Relaxed structures from a DFT study of a vacancy of O next to a vacancy of O in HfSiO4 (I41/amd)

They can include metastable forms, forms that only their symmetry keeps from distorting, and reference structures, such as a clean host or a free molecule. Many lattices were held, and may come from another functional. Learned potentials proposed many of the starting structures, and made any amorphous part.

A supercell with the defect (30 Hf, 118 O and 30 Si atoms, charge -3, net moment 1 μB), relaxed in HSE06:
178
Lattice="9.8718 3.2906 8.9562 3.2906 -9.8718 -8.9562 -3.2906 9.8718 -8.9562" pbc="T T T"
O 0.02 0.431 -16.76
Si 0.047 1.643 -15.654
O 1.211 -1.664 -15.269
O 1.216 1.639 -14.553
O 3.324 -0.447 -13.816
O -0.017 3.736 -13.097
Si 3.298 -1.62 -12.701
Hf 0.082 1.641 -12.728
O 2.076 -4.946 -12.271
O 4.523 1.569 -12.266
O 1.981 1.657 -12.087
O 2.082 -1.621 -11.611
O 4.504 -1.602 -11.605
Si 3.293 -4.928 -11.194
Si 3.293 1.639 -11.198
Hf 0.01 4.924 -11.205
O -0.044 0.413 -10.762
O 6.572 0.412 -10.783
O -0.048 2.878 -10.761
O 6.578 2.918 -10.662
O 3.301 -6.14 -10.112
O 3.284 -3.71 -10.119
O 3.322 0.437 -10.082
O 3.361 2.857 -10.097
Hf 3.292 -8.227 -9.695
Hf 3.296 -1.627 -9.701
Si -0.006 1.645 -9.712
Si 6.582 1.639 -9.71
Hf 3.31 4.947 -9.704
O 5.356 -1.655 -9.265
O 1.217 -1.644 -9.285
O -1.208 4.95 -9.286
O 1.222 4.939 -9.293
O 5.364 4.966 -9.271
O 5.36 -4.908 -8.635
O 5.381 1.606 -8.596
O 7.797 1.605 -8.611
O 1.219 1.652 -8.636
O -1.223 8.213 -8.644
Hf 3.281 -4.94 -8.204
Si 6.578 -1.658 -8.199
Hf 3.303 1.656 -8.215
Si 0.008 4.939 -8.212
Si 6.584 4.948 -8.204
O 3.318 -7.016 -7.8
O 3.273 -2.856 -7.79
O 3.273 -0.425 -7.784
O 3.293 3.737 -7.78
O 3.306 6.165 -7.804
O 6.576 -2.869 -7.112
O 6.577 -0.448 -7.111
O 0.01 3.724 -7.131
O 6.575 3.721 -7.135
O -0.004 6.144 -7.122
O 6.565 6.158 -7.114
Hf 6.591 -4.964 -6.711
Si 3.259 -1.642 -6.708
Hf -0.007 1.645 -6.723
Hf 6.584 1.637 -6.721
Si 3.297 4.971 -6.715
Hf 0.028 8.234 -6.715
O 2.064 -4.935 -6.309
O 4.499 -4.935 -6.306
O 8.659 1.64 -6.302
O 2.073 1.662 -6.307
O 4.504 1.661 -6.301
O 2.066 8.204 -6.312
O 4.468 8.374 -6.254
O 8.645 4.935 -5.676
O 8.654 -1.656 -5.634
O 2.046 -1.636 -5.629
O 4.484 -1.641 -5.635
O 2.079 4.972 -5.635
O 4.506 4.976 -5.626
Hf 7.177 -8.265 -5.4
Si 3.28 -4.932 -5.23
Hf 6.57 -1.661 -5.217
Si 9.879 1.63 -5.224
Si 3.286 1.681 -5.224
Hf -0.001 4.949 -5.223
Hf 6.608 4.939 -5.221
Si 3.218 8.607 -5.11
O 6.687 -6.175 -4.844
O 6.568 -3.741 -4.805
O -0.012 0.438 -4.815
O 6.582 0.428 -4.815
O 0.002 2.866 -4.813
O 6.586 2.856 -4.817
O -0.021 7.002 -4.79
O 6.573 7.021 -4.807
O 3.291 -3.714 -4.153
O 9.869 -3.725 -4.161
O 3.286 0.457 -4.151
O 3.286 2.904 -4.155
O 3.25 7.164 -4.15
O 9.877 0.412 -4.146
O 9.865 2.836 -4.138
Hf 3.249 11.238 -3.887
Hf 3.297 5.041 -3.756
Si 6.605 -4.983 -3.748
Hf 9.864 -1.672 -3.722
Hf 3.265 -1.634 -3.738
Si 6.586 1.643 -3.729
Si -0.001 1.651 -3.732
Si 6.588 8.231 -3.724
O 1.215 -1.632 -3.307
O 5.359 -1.641 -3.325
O 7.783 -1.65 -3.322
O 7.805 4.937 -3.344
O 1.215 4.955 -3.322
O 5.374 4.957 -3.321
O 5.377 -4.986 -2.673
O 1.219 1.648 -2.663
O 7.802 1.633 -2.657
O 5.362 1.652 -2.671
O 7.807 8.233 -2.65
O 7.797 -4.934 -2.642
O 5.395 8.221 -2.623
Hf 3.299 1.67 -2.254
Si 6.604 4.94 -2.25
Hf 3.313 8.235 -2.252
Hf 9.878 -4.991 -2.248
Si 6.57 -1.647 -2.231
Hf 9.866 1.648 -2.239
O 3.291 -2.861 -1.842
O 9.859 -2.865 -1.829
O 3.291 -0.429 -1.837
O 9.864 -0.441 -1.821
O 3.282 3.74 -1.838
O 3.298 6.154 -1.845
O 6.57 -2.87 -1.173
O 6.578 -0.429 -1.162
O 6.593 3.721 -1.176
O 6.604 6.148 -1.163
O 6.577 10.299 -1.156
Si 3.288 -1.648 -0.758
Si 3.289 4.945 -0.753
Si 9.857 -1.658 -0.739
Hf 6.582 1.644 -0.688
Hf 6.587 8.213 -0.733
O 2.075 1.642 -0.36
O 4.489 1.666 -0.388
O 11.101 -4.902 -0.308
O 8.669 1.624 -0.343
O 4.513 8.217 -0.308
O 4.502 -1.673 0.316
O 11.077 -1.651 0.334
O 8.667 4.937 0.349
O 4.506 4.957 0.323
O 8.647 -1.651 0.352
Si 3.298 1.648 0.717
Si 9.866 1.644 0.748
Hf 6.585 11.515 0.746
Hf 6.561 -1.593 0.815
Hf 6.585 4.874 0.757
O 6.516 0.457 1.133
O 6.583 2.845 1.137
O 6.593 7 1.161
O 6.583 9.431 1.167
O 3.313 0.394 1.74
O 3.279 2.892 1.748
O 9.872 0.435 1.83
O 9.862 2.864 1.82
Si 6.58 8.209 2.242
Hf 9.81 -1.632 2.262
Si 6.255 1.63 2.356
O 5.384 4.925 2.648
O 7.803 4.92 2.66
O 7.716 1.624 3.275
O 7.795 8.217 3.324
Hf 9.771 1.647 3.724
Si 6.59 4.887 3.753
O 9.89 -0.429 4.152
O 6.624 3.72 4.871
O 8.666 1.605 5.606
O 8.674 4.96 6.321
Si 9.854 1.636 6.706
O 9.845 2.854 7.79
